Crystal record: Mn4Co8Al2SnSi (C2/m)

Mn4Co8Al2SnSi was derived from Mn2Co4AlGe (R-3m; itself a constructed crystal) by replacing Ge by Sn, then replacing 50% of the Sn by Si in an ordered pattern.

Method
The geometry is from PBEsol (our DFT code, 420 eV cutoff) under symmetry constraints. Values from the hybrid HSE06 (our DFT code) follow a separate relaxation.

Computing times, on virtual CPUs of a shared AMD EPYC server
Method | k-points | One run
PBEsol (our DFT code) | 8×5×8 | 3.2 min on 2 CPUs
r2SCAN (VASP) | 8×5×8 | not given
HSE06 (our DFT code) | 8×5×8 | 9.6 min on 16 CPUs
PBEsol+DMFT (w2dynamics) | 10×10×6 | not given
One run is the wall time to compute the 16-atom cell from scratch, at fixed geometry with those k-points, plus any analysis of its bands, orbitals and charges, which differs between methods. DMFT's k-points and times are for primitive cells, which can have fewer atoms, and one run covers its bands and all the iterations of its loop.

The formation energy's elemental references include antiferromagnetic fcc Mn. HSE06 tends to make a metal's bands too wide and its moments too large, so a GGA is often nearer to measurement. The spins were started parallel, and another order may lie lower.

Structure
The crystal is monoclinic (C2/m). Its primitive cell in extended XYZ format, in Å:
16
Lattice="2.0017 3.467 0 6.0458 -3.4906 -0.0262 0.0147 2.3029 -6.5572" pbc="T T T"
Al 2.017 3.458 -0.027
Al 4.023 2.3 -6.544
Mn 6.053 -1.183 -1.649
Mn 4.011 2.307 -1.586
Mn 2.029 3.451 -4.984
Mn 4.031 -0.016 -4.947
Co 6.164 -1.247 -4.164
Co 3.944 2.346 -4.072
Co 2.096 3.412 -2.498
Co 3.92 0.048 -2.433
Co 2.031 1.139 -5.691
Co 6.058 1.125 -5.82
Co 6.028 1.143 -0.776
Co 2.007 1.152 -0.879
Si 2.019 1.146 -3.285
Sn 6.043 1.134 -3.298

Properties
Formation energy (eV/atom): PBEsol gives −0.318
Spin moment per atom (μB): PBEsol gives 1.13, HSE06 gives 1.66
Volume per atom (Å³): PBEsol gives 11.46
Bulk modulus (GPa): PBEsol gives 216

It has no band gap in PBEsol, and the states at the Fermi level are mainly Co d and Mn d. It has none in HSE06 either. Dynamical mean-field theory (PBEsol+DMFT in w2dynamics; U = 7.3 eV and J = 0.88 eV on Co d; U = 6 eV and J = 0.76 eV on Mn d) describes the paramagnet at 600 K. Such results depend on U and J. The paramagnet is a bad metal, in which d electrons of Mn scatter too strongly to form quasiparticles, so it has no mass enhancement. It has unscreened d moments of up to 3.4 μB.

Stability
At 0 K, PBEsol finds no imaginary vibration at the zone centre. Its PBEsol energy of mixing from Mn2Co4AlSn and Mn2Co4AlSi in the R-3m structure is +4 meV/atom.